Relaxed structures from a DFT study of the ligand transfer O* + SOCl2 → O-SOCl* + Cl*, which hands Cl to a top Mo atom (originally bonded to 6 O) on bare α-MoO3(010)

They can include metastable forms and reference structures, such as a clean host or a free molecule. Learned potentials proposed many of the starting structures, and made any amorphous part.

A slab (Cl2Mo18O55S), relaxed in r2SCAN+rVV10 with the first 27 atoms held:
76
Lattice="11.0355 0 0 0 11.7096 0 0 0 22.5" pbc="T T F"
O 2.753 3.767 6
O 6.432 3.767 6
O 10.111 3.767 6
O 2.753 7.671 6
O 6.432 7.671 6
O 10.111 7.671 6
O 2.753 11.574 6
O 6.432 11.574 6
O 10.111 11.574 6
Mo 2.754 3.602 7.657
Mo 6.432 3.602 7.657
Mo 10.111 3.602 7.657
Mo 2.754 7.505 7.657
Mo 6.432 7.505 7.657
Mo 10.111 7.505 7.657
Mo 2.754 11.409 7.657
Mo 6.432 11.409 7.657
Mo 10.111 11.409 7.657
O 2.754 1.868 7.876
O 6.432 1.868 7.876
O 10.111 1.868 7.876
O 2.754 5.771 7.876
O 6.432 5.771 7.876
O 10.111 5.771 7.876
O 2.754 9.674 7.876
O 6.432 9.674 7.876
O 10.111 9.674 7.876
O 0.915 3.896 8.177
O 4.593 3.895 8.18
O 8.271 3.896 8.179
O 0.912 7.802 8.188
O 4.593 7.798 8.178
O 8.273 7.799 8.186
O 0.912 11.697 8.187
O 4.593 11.702 8.177
O 8.274 11.698 8.185
O 2.755 3.889 10.042
O 6.431 3.888 10.043
O 10.11 3.889 10.041
O 2.755 7.792 10.027
O 6.429 7.795 10.041
O 2.754 11.697 10.029
O 6.429 11.696 10.041
O 10.111 7.795 10.067
O 10.113 11.693 10.075
O 0.913 2.021 10.285
O 4.592 2.014 10.315
O 8.273 2.013 10.301
O 0.916 5.915 10.295
O 4.593 5.92 10.31
O 8.27 5.917 10.307
O 4.59 9.822 10.301
O 8.27 9.822 10.336
O 0.919 9.818 10.35
Mo 0.92 0.292 10.56
Mo 4.592 0.279 10.56
Mo 8.266 0.282 10.573
Mo 0.914 4.183 10.557
Mo 4.593 4.185 10.563
Mo 8.271 4.183 10.561
Mo 0.919 8.079 10.563
Mo 4.591 8.088 10.558
Mo 8.267 8.084 10.573
O 4.578 0.124 12.219
O 0.976 0.18 12.223
O 8.224 0.161 12.234
O 0.914 4.039 12.217
O 4.593 4.038 12.222
O 8.272 4.035 12.22
O 0.967 7.892 12.221
O 4.576 7.95 12.218
O 8.232 7.919 12.229
Cl 10.141 9.917 13.95
S 1.141 9.804 14.513
O 1.275 8.7 15.423
Cl 1.222 11.563 15.632

A slab (Cl2Mo18O55S), relaxed in r2SCAN+rVV10 with the first 27 atoms held:
76
Lattice="11.0355 0 0 0 11.7096 0 0 0 22.5" pbc="T T F"
O 2.753 3.767 6
O 6.432 3.767 6
O 10.111 3.767 6
O 2.753 7.671 6
O 6.432 7.671 6
O 10.111 7.671 6
O 2.753 11.574 6
O 6.432 11.574 6
O 10.111 11.574 6
Mo 2.754 3.602 7.657
Mo 6.432 3.602 7.657
Mo 10.111 3.602 7.657
Mo 2.754 7.505 7.657
Mo 6.432 7.505 7.657
Mo 10.111 7.505 7.657
Mo 2.754 11.409 7.657
Mo 6.432 11.409 7.657
Mo 10.111 11.409 7.657
O 2.754 1.868 7.876
O 6.432 1.868 7.876
O 10.111 1.868 7.876
O 2.754 5.771 7.876
O 6.432 5.771 7.876
O 10.111 5.771 7.876
O 2.754 9.674 7.876
O 6.432 9.674 7.876
O 10.111 9.674 7.876
O 0.914 3.892 8.184
O 4.593 3.896 8.181
O 8.272 3.894 8.182
O 0.915 7.799 8.176
O 4.593 7.798 8.181
O 8.271 7.798 8.181
O 0.914 11.706 8.184
O 4.594 11.701 8.179
O 8.272 11.701 8.181
O 2.751 3.891 10.035
O 2.756 7.792 10.043
O 6.432 7.792 10.045
O 10.108 7.793 10.041
O 2.754 11.695 10.031
O 10.111 11.697 10.044
O 6.431 3.888 10.05
O 10.114 3.89 10.05
O 6.431 11.698 10.053
O 4.589 2.014 10.297
O 8.273 2.015 10.311
O 0.913 5.927 10.28
O 4.593 5.916 10.321
O 8.271 5.915 10.313
O 0.914 9.818 10.286
O 4.593 9.825 10.314
O 8.271 9.823 10.313
O 0.918 2.014 10.353
Mo 0.916 0.272 10.556
Mo 4.59 0.282 10.563
Mo 8.272 0.281 10.568
Mo 0.916 4.198 10.554
Mo 4.591 4.18 10.563
Mo 8.271 4.182 10.569
Mo 0.914 8.088 10.556
Mo 4.593 8.089 10.565
Mo 8.271 8.088 10.564
O 0.936 0.074 12.211
O 4.571 0.149 12.224
O 8.276 0.139 12.227
O 4.574 4.018 12.221
O 8.27 4.037 12.228
O 0.94 4.086 12.218
O 0.913 7.948 12.215
O 4.592 7.945 12.224
O 8.272 7.94 12.222
S 1.913 2.152 14.245
Cl 10.865 2.053 14.52
O 2.403 3.263 15.012
Cl 2.428 0.401 15.26

A slab (Cl2Mo18O55S), relaxed in r2SCAN+rVV10 with the first 27 atoms held:
76
Lattice="11.0355 0 0 0 11.7096 0 0 0 22.5" pbc="T T F"
O 2.753 3.767 6
O 6.432 3.767 6
O 10.111 3.767 6
O 2.753 7.671 6
O 6.432 7.671 6
O 10.111 7.671 6
O 2.753 11.574 6
O 6.432 11.574 6
O 10.111 11.574 6
Mo 2.754 3.602 7.657
Mo 6.432 3.602 7.657
Mo 10.111 3.602 7.657
Mo 2.754 7.505 7.657
Mo 6.432 7.505 7.657
Mo 10.111 7.505 7.657
Mo 2.754 11.409 7.657
Mo 6.432 11.409 7.657
Mo 10.111 11.409 7.657
O 2.754 1.868 7.876
O 6.432 1.868 7.876
O 10.111 1.868 7.876
O 2.754 5.771 7.876
O 6.432 5.771 7.876
O 10.111 5.771 7.876
O 2.754 9.674 7.876
O 6.432 9.674 7.876
O 10.111 9.674 7.876
O 0.904 11.68 8.05
O 4.608 0.003 8.162
O 8.26 0.035 8.242
O 0.912 3.876 8.212
O 4.591 3.891 8.185
O 8.271 3.885 8.199
O 0.914 7.81 8.204
O 4.595 7.791 8.177
O 8.276 7.799 8.183
O 6.443 11.69 9.891
O 6.441 3.942 10.032
O 10.1 3.882 10.042
O 2.752 7.817 10.029
O 2.839 11.675 10.035
O 10 11.682 10.008
O 2.735 3.832 10.076
O 6.44 7.752 10.052
O 10.135 7.895 10.054
O 4.653 2.037 10.332
O 4.551 5.904 10.301
O 8.328 5.961 10.288
O 4.637 9.802 10.289
O 8.204 9.826 10.328
Mo 8.33 0.275 10.396
O 8.236 2.005 10.396
O 0.907 5.915 10.352
Mo 4.683 0.291 10.523
O 0.757 1.863 10.534
Mo 8.273 4.234 10.541
O 1.03 9.951 10.48
Mo 0.903 4.197 10.579
Mo 4.581 4.173 10.572
Mo 4.6 8.079 10.557
Mo 8.275 8.097 10.575
Mo 0.938 8.207 10.565
Mo 1.34 0.383 11.227
O 8.061 0.033 12.223
O 4.896 0.063 12.165
O 0.895 4.033 12.238
O 4.616 4.05 12.233
O 8.242 4.083 12.203
O 0.943 7.94 12.209
O 4.583 7.944 12.219
O 8.285 7.948 12.234
O 2.369 0.957 12.405
Cl 10.974 11.188 12.804
S 7.626 1.045 13.486
O 8.836 1.652 13.958
Cl 7.135 11.201 14.769

A slab (Cl2Mo18O55S), relaxed in r2SCAN+rVV10 with the first 27 atoms held:
76
Lattice="11.0355 0 0 0 11.7096 0 0 0 22.5" pbc="T T F"
O 2.753 3.767 6
O 6.432 3.767 6
O 10.111 3.767 6
O 2.753 7.671 6
O 6.432 7.671 6
O 10.111 7.671 6
O 2.753 11.574 6
O 6.432 11.574 6
O 10.111 11.574 6
Mo 2.754 3.602 7.657
Mo 6.432 3.602 7.657
Mo 10.111 3.602 7.657
Mo 2.754 7.505 7.657
Mo 6.432 7.505 7.657
Mo 10.111 7.505 7.657
Mo 2.754 11.409 7.657
Mo 6.432 11.409 7.657
Mo 10.111 11.409 7.657
O 2.754 1.868 7.876
O 6.432 1.868 7.876
O 10.111 1.868 7.876
O 2.754 5.771 7.876
O 6.432 5.771 7.876
O 10.111 5.771 7.876
O 2.754 9.674 7.876
O 6.432 9.674 7.876
O 10.111 9.674 7.876
O 0.903 11.68 8.052
O 4.609 0.007 8.166
O 8.259 0.033 8.244
O 0.915 3.878 8.208
O 4.594 3.885 8.192
O 8.268 3.885 8.199
O 0.913 7.811 8.203
O 4.595 7.787 8.17
O 8.277 7.803 8.182
O 6.446 11.696 9.905
O 10.109 3.893 10.006
O 6.44 7.749 10.048
O 2.746 7.814 10.024
O 2.825 11.684 10.007
O 9.992 11.669 10.022
O 2.735 3.831 10.069
O 6.444 3.938 10.079
O 10.134 7.901 10.054
O 4.63 9.791 10.237
O 4.551 5.902 10.287
O 8.324 5.964 10.266
Mo 8.323 0.284 10.412
O 4.65 2.032 10.401
O 8.264 2.013 10.391
O 0.91 5.922 10.355
O 8.193 9.83 10.355
Mo 4.671 0.276 10.519
O 0.738 1.863 10.494
Mo 8.288 4.241 10.539
Mo 4.598 8.077 10.545
O 1.029 9.956 10.478
Mo 0.906 4.202 10.561
Mo 4.579 4.176 10.589
Mo 8.273 8.098 10.576
Mo 0.936 8.209 10.563
Mo 1.326 0.386 11.186
O 4.804 11.661 12.148
O 8.083 0.069 12.247
O 0.876 4.015 12.219
O 8.367 4.11 12.2
O 0.942 7.943 12.208
O 8.286 7.923 12.233
O 4.58 7.969 12.209
O 4.559 4.099 12.253
O 2.339 0.973 12.37
Cl 10.984 11.183 12.814
Cl 6.51 2.016 13.595
S 8.311 0.954 13.651
O 8.218 0.003 14.716

A slab (Cl2Mo18O55S), relaxed in r2SCAN+rVV10 with the first 27 atoms held:
76
Lattice="11.0355 0 0 0 11.7096 0 0 0 22.5" pbc="T T F"
O 2.753 3.767 6
O 6.432 3.767 6
O 10.111 3.767 6
O 2.753 7.671 6
O 6.432 7.671 6
O 10.111 7.671 6
O 2.753 11.574 6
O 6.432 11.574 6
O 10.111 11.574 6
Mo 2.754 3.602 7.657
Mo 6.432 3.602 7.657
Mo 10.111 3.602 7.657
Mo 2.754 7.505 7.657
Mo 6.432 7.505 7.657
Mo 10.111 7.505 7.657
Mo 2.754 11.409 7.657
Mo 6.432 11.409 7.657
Mo 10.111 11.409 7.657
O 2.754 1.868 7.876
O 6.432 1.868 7.876
O 10.111 1.868 7.876
O 2.754 5.771 7.876
O 6.432 5.771 7.876
O 10.111 5.771 7.876
O 2.754 9.674 7.876
O 6.432 9.674 7.876
O 10.111 9.674 7.876
O 0.908 3.891 8.189
O 4.589 3.899 8.169
O 8.271 3.896 8.206
O 0.913 7.792 8.18
O 4.595 7.796 8.186
O 8.27 7.796 8.191
O 0.909 11.704 8.198
O 4.594 11.704 8.153
O 8.286 11.704 8.171
O 10.079 3.84 10.043
O 6.432 3.921 10.009
O 2.744 7.768 10.039
O 10.103 7.818 10.027
O 2.79 11.701 9.951
O 6.438 11.701 9.982
O 2.736 3.904 10.054
O 6.448 7.819 10.054
O 10.116 11.667 10.116
O 8.11 1.886 10.284
O 0.924 1.997 10.344
O 4.6 2.055 10.27
O 0.864 5.9 10.307
O 4.595 5.914 10.293
O 0.923 9.813 10.295
O 4.574 9.807 10.311
O 8.294 9.891 10.286
O 8.288 5.957 10.388
Mo 4.673 0.308 10.5
Mo 8.255 4.222 10.525
Mo 8.277 8.149 10.546
Mo 1.019 0.26 10.564
Mo 0.895 4.166 10.567
Mo 4.584 4.177 10.558
Mo 0.917 8.08 10.552
Mo 4.59 8.08 10.56
Mo 8.373 0.266 10.772
O 1.238 0.055 12.201
O 4.614 0.152 12.158
O 0.892 4.035 12.227
O 4.607 4.046 12.217
O 8.222 3.96 12.171
O 0.906 7.936 12.212
O 4.57 7.918 12.218
O 8.306 8.034 12.208
O 7.361 11.33 12.256
Cl 9.589 1.153 12.591
S 7.378 11.553 13.9
O 6.603 1.019 14.176
Cl 6.171 9.876 14.245

A slab (Cl2Mo18O55S), relaxed in r2SCAN+rVV10 with the first 27 atoms held:
76
Lattice="11.0355 0 0 0 11.7096 0 0 0 22.5" pbc="T T F"
O 2.753 3.767 6
O 6.432 3.767 6
O 10.111 3.767 6
O 2.753 7.671 6
O 6.432 7.671 6
O 10.111 7.671 6
O 2.753 11.574 6
O 6.432 11.574 6
O 10.111 11.574 6
Mo 2.754 3.602 7.657
Mo 6.432 3.602 7.657
Mo 10.111 3.602 7.657
Mo 2.754 7.505 7.657
Mo 6.432 7.505 7.657
Mo 10.111 7.505 7.657
Mo 2.754 11.409 7.657
Mo 6.432 11.409 7.657
Mo 10.111 11.409 7.657
O 2.754 1.868 7.876
O 6.432 1.868 7.876
O 10.111 1.868 7.876
O 2.754 5.771 7.876
O 6.432 5.771 7.876
O 10.111 5.771 7.876
O 2.754 9.674 7.876
O 6.432 9.674 7.876
O 10.111 9.674 7.876
O 4.592 0 8.161
O 0.915 3.896 8.21
O 4.596 3.898 8.174
O 8.277 3.891 8.186
O 0.913 7.796 8.191
O 4.592 7.792 8.181
O 8.273 7.791 8.185
O 0.903 11.701 8.151
O 8.275 11.705 8.195
O 6.401 11.704 9.947
O 10.141 3.844 10.04
O 2.753 3.918 10.015
O 2.736 7.824 10.039
O 10.122 7.819 10.045
O 2.748 11.703 9.99
O 6.447 3.909 10.063
O 6.439 7.766 10.053
O 10.107 11.672 10.103
O 1.07 1.873 10.281
O 8.265 2.004 10.337
O 4.588 2.053 10.302
O 4.584 5.92 10.309
O 8.322 5.902 10.313
O 4.613 9.806 10.268
O 8.262 9.812 10.295
O 0.89 9.899 10.284
O 0.903 5.959 10.402
Mo 4.516 0.302 10.493
Mo 0.929 4.223 10.525
Mo 0.912 8.157 10.548
Mo 8.175 0.265 10.555
Mo 4.599 4.181 10.569
Mo 8.29 4.167 10.572
Mo 4.592 8.087 10.557
Mo 8.268 8.08 10.56
Mo 0.808 0.263 10.795
O 4.589 0.094 12.148
O 7.967 0.063 12.193
O 0.949 3.948 12.17
O 8.298 4.035 12.232
O 4.575 4.05 12.229
O 8.275 7.942 12.22
O 4.572 7.972 12.22
O 0.931 8.054 12.211
O 1.873 11.273 12.265
Cl 10.675 1.095 12.599
S 2.177 11.178 13.853
Cl 2.594 1.53 14.197
O 0.974 10.844 14.562

A slab (Cl2Mo18O55S), relaxed in r2SCAN+rVV10 with the first 27 atoms held:
76
Lattice="11.0355 0 0 0 11.7096 0 0 0 22.5" pbc="T T F"
O 2.753 3.767 6
O 6.432 3.767 6
O 10.111 3.767 6
O 2.753 7.671 6
O 6.432 7.671 6
O 10.111 7.671 6
O 2.753 11.574 6
O 6.432 11.574 6
O 10.111 11.574 6
Mo 2.754 3.602 7.657
Mo 6.432 3.602 7.657
Mo 10.111 3.602 7.657
Mo 2.754 7.505 7.657
Mo 6.432 7.505 7.657
Mo 10.111 7.505 7.657
Mo 2.754 11.409 7.657
Mo 6.432 11.409 7.657
Mo 10.111 11.409 7.657
O 2.754 1.868 7.876
O 6.432 1.868 7.876
O 10.111 1.868 7.876
O 2.754 5.771 7.876
O 6.432 5.771 7.876
O 10.111 5.771 7.876
O 2.754 9.674 7.876
O 6.432 9.674 7.876
O 10.111 9.674 7.876
O 0.927 11.7 8.144
O 0.914 3.895 8.208
O 4.587 3.892 8.188
O 8.267 3.899 8.171
O 0.915 7.796 8.19
O 4.592 7.792 8.184
O 8.271 7.794 8.181
O 4.591 11.703 8.2
O 8.272 11.707 8.164
O 2.723 3.842 10.038
O 10.107 3.918 10.007
O 2.745 7.814 10.039
O 10.124 7.826 10.033
O 6.468 11.702 9.963
O 10.122 11.7 10.001
O 6.417 3.906 10.055
O 6.425 7.772 10.053
O 2.753 11.677 10.115
O 0.751 1.873 10.279
O 4.599 2 10.333
O 8.278 2.05 10.286
O 4.545 5.902 10.312
O 8.276 5.921 10.308
O 4.598 9.815 10.298
O 8.252 9.813 10.286
O 0.947 9.896 10.279
O 0.925 5.955 10.389
Mo 8.356 0.304 10.503
Mo 0.897 4.22 10.52
Mo 0.917 8.156 10.539
Mo 4.693 0.263 10.558
Mo 4.573 4.167 10.566
Mo 8.263 4.183 10.561
Mo 4.595 8.081 10.56
Mo 8.273 8.09 10.559
Mo 1.026 0.267 10.809
O 4.877 0.07 12.201
O 8.311 0.129 12.164
O 0.868 3.951 12.165
O 4.568 4.03 12.225
O 8.287 4.041 12.219
O 4.585 7.942 12.22
O 0.895 8.033 12.199
O 8.294 7.962 12.221
O 11.026 11.221 12.271
Cl 2.164 1.14 12.607
S 10.638 11.204 13.844
O 10.591 0.843 14.334
Cl 1.364 10.295 14.618
